Relaxed crystal structures

YIn2Pb (P4/mmm), relaxed in revTPSS:
{"group": "P4/mmm", "cell": {"a": 4.556, "c": 4.849}, "sites": [["Y", "1a", 0, 0, 0], ["In", "2e", 0, 0.5, 0.5], ["Pb", "1c", 0.5, 0.5, 0]]}

YSc2Al (Immm), relaxed in r2SCAN:
{"group": "Immm", "cell": {"a": 3.531, "b": 5.135, "c": 10.733}, "sites": [["Y", "2a", 0, 0, 0], ["Sc", "4j", 0.5, 0, 0.2817], ["Al", "2c", 0.5, 0.5, 0]]}

YSc2Al (P4/mmm), relaxed in r2SCAN:
{"group": "P4/mmm", "cell": {"a": 4.551, "c": 4.582}, "sites": [["Al", "1a", 0, 0, 0], ["Y", "1c", 0.5, 0.5, 0], ["Sc", "2e", 0, 0.5, 0.5]]}

YNi2Ga (Pmma), relaxed in r2SCAN:
{"group": "Pmma", "cell": {"a": 5, "b": 3.938, "c": 6.512}, "sites": [["Y", "2f", 0.25, 0.5, 0.706], ["Ni", "2a", 0, 0, 0], ["Ni", "2f", 0.25, 0.5, 0.1272], ["Ga", "2e", 0.25, 0, 0.3339]]}
